Relaxed crystal structures

(NH4)2NaInF6 (Fm-3m), relaxed in r2SCAN:
{"group": "Fm-3m", "cell": {"a": 8.571}, "sites": [["Na", "4a", 0, 0, 0], ["In", "4b", 0.5, 0.5, 0.5], ["N", "8c", 0.25, 0.25, 0.25], ["H", "32f", 0.1812, 0.1812, 0.1812], ["F", "24e", 0.2569, 0, 0]]}

NaScF4 (P3), relaxed in PBEsol:
{"group": "P3", "cell": {"a": 5.824, "c": 6.464}, "sites": [["Sc", "1a", 0, 0, 0.255], ["Sc", "1a", 0, 0, 0.75], ["Sc", "1c", "2/3", "1/3", -0.0008], ["Na", "1c", "2/3", "1/3", 0.4994], ["Na", "1b", "1/3", "2/3", 0.1154], ["Na", "1b", "1/3", "2/3", 0.6225], ["F", "3d", 0.6554, 0.0643, 0.229], ["F", "3d", 0.6505, 0.0601, 0.7736], ["F", "3d", 0.7363, 0.7624, 0], ["F", "3d", 0.7379, 0.7804, 0.5015]]}

Na2CaPaF9 (P4/mmm), relaxed in r2SCAN:
{"group": "P4/mmm", "cell": {"a": 5.603, "c": 5.436}, "sites": [["Pa", "1a", 0, 0, 0], ["Ca", "1c", 0.5, 0.5, 0], ["Na", "2e", 0, 0.5, 0.5], ["F", "8r", 0.2294, 0.2294, 0.226], ["F", "1d", 0.5, 0.5, 0.5]]}

NaScF4 (P1), relaxed in r2SCAN:
{"group": "P1", "cell": {"a": 6.652, "b": 5.827, "c": 6.472, "alpha": 89.89, "beta": 61.02, "gamma": 115.92}, "sites": [["Sc", "1a", 0, 0, 0.25], ["Sc", "1a", -0.004, 0.0023, 0.7539], ["Sc", "1a", 0.6699, 0.3373, 0.6622], ["Na", "1a", 0.6628, 0.3366, 0.166], ["Na", "1a", 0.3196, 0.6532, 0.9307], ["Na", "1a", 0.3421, 0.6843, 0.428], ["F", "1a", 0.647, 0.058, 0.898], ["F", "1a", 0.9394, 0.5888, 0.7571], ["F", "1a", 0.4073, 0.345, 0.0173], ["F", "1a", 0.6459, 0.0594, 0.453], ["F", "1a", 0.9477, 0.5955, 0.2978], ["F", "1a", 0.4071, 0.3582, 0.5755], ["F", "1a", 0.7357, 0.7626, 0.6308], ["F", "1a", 0.2246, 0.9583, 0.8827], ["F", "1a", 0.0375, 0.2744, 0.4785], ["F", "1a", 0.7384, 0.7705, 0.1303], ["F", "1a", 0.2308, 0.989, 0.3886], ["F", "1a", 0.0109, 0.2467, 0.9962]]}

NaLu3MnF12 (P3), relaxed in r2SCAN:
{"group": "P3", "cell": {"a": 5.834, "c": 6.85}, "sites": [["Lu", "1a", 0, 0, 0.253], ["Lu", "1a", 0, 0, 0.7527], ["Lu", "1c", "2/3", "1/3", 0.0039], ["Mn", "1c", "2/3", "1/3", 0.4954], ["Na", "1b", "1/3", "2/3", 0.6058], ["F", "3d", 0.6549, 0.0694, 0.2514], ["F", "3d", 0.6445, 0.0611, 0.7521], ["F", "3d", 0.736, 0.7518, -0.0009], ["F", "3d", 0.7331, 0.7561, 0.5051]]}

NaLuMnSc2F12 (P3), relaxed in r2SCAN:
{"group": "P3", "cell": {"a": 5.79, "c": 6.557}, "sites": [["Lu", "1a", 0, 0, 0.25], ["Sc", "1a", 0, 0, 0.7535], ["Sc", "1c", "2/3", "1/3", 0.0004], ["Mn", "1c", "2/3", "1/3", 0.4982], ["Na", "1b", "1/3", "2/3", 0.6654], ["F", "3d", 0.6555, 0.0759, 0.2402], ["F", "3d", 0.6524, 0.0717, 0.7591], ["F", "3d", 0.7319, 0.7555, -0.0116], ["F", "3d", 0.731, 0.765, 0.5144]]}

NaMgSc3F12 (P3), relaxed in r2SCAN:
{"group": "P3", "cell": {"a": 5.746, "c": 6.316}, "sites": [["Sc", "1a", 0, 0, 0.25], ["Sc", "1a", 0, 0, 0.7505], ["Sc", "1c", "2/3", "1/3", 0.0039], ["Mg", "1c", "2/3", "1/3", 0.4954], ["Na", "1b", "1/3", "2/3", 0.6274], ["F", "3d", 0.6572, 0.0764, 0.2497], ["F", "3d", 0.649, 0.0726, 0.7496], ["F", "3d", 0.7352, 0.7597, -0.0038], ["F", "3d", 0.735, 0.7669, 0.5027]]}

NaLuMnSc2F12 (P1), relaxed in r2SCAN:
{"group": "P1", "cell": {"a": 6.666, "b": 5.779, "c": 6.519, "alpha": 89.93, "beta": 60.55, "gamma": 114.95}, "sites": [["Lu", "1a", 0, 0, 0.25], ["Sc", "1a", -0.0472, -0.0168, 0.7746], ["Sc", "1a", 0.647, 0.3338, 0.6749], ["Mn", "1a", 0.654, 0.3337, 0.1744], ["Na", "1a", 0.3157, 0.6713, 0.5311], ["F", "1a", 0.6242, 0.065, 0.9224], ["F", "1a", 0.8988, 0.5756, 0.7913], ["F", "1a", 0.4001, 0.3397, 0.0345], ["F", "1a", 0.6494, 0.0771, 0.4396], ["F", "1a", 0.9201, 0.5782, 0.3063], ["F", "1a", 0.4197, 0.3606, 0.5539], ["F", "1a", 0.7143, 0.7575, 0.6455], ["F", "1a", 0.214, 0.9604, 0.8694], ["F", "1a", 0.0169, 0.2707, 0.5095], ["F", "1a", 0.7081, 0.757, 0.1466], ["F", "1a", 0.2226, 0.9749, 0.4126], ["F", "1a", -0.0013, 0.2542, 0.9821]]}
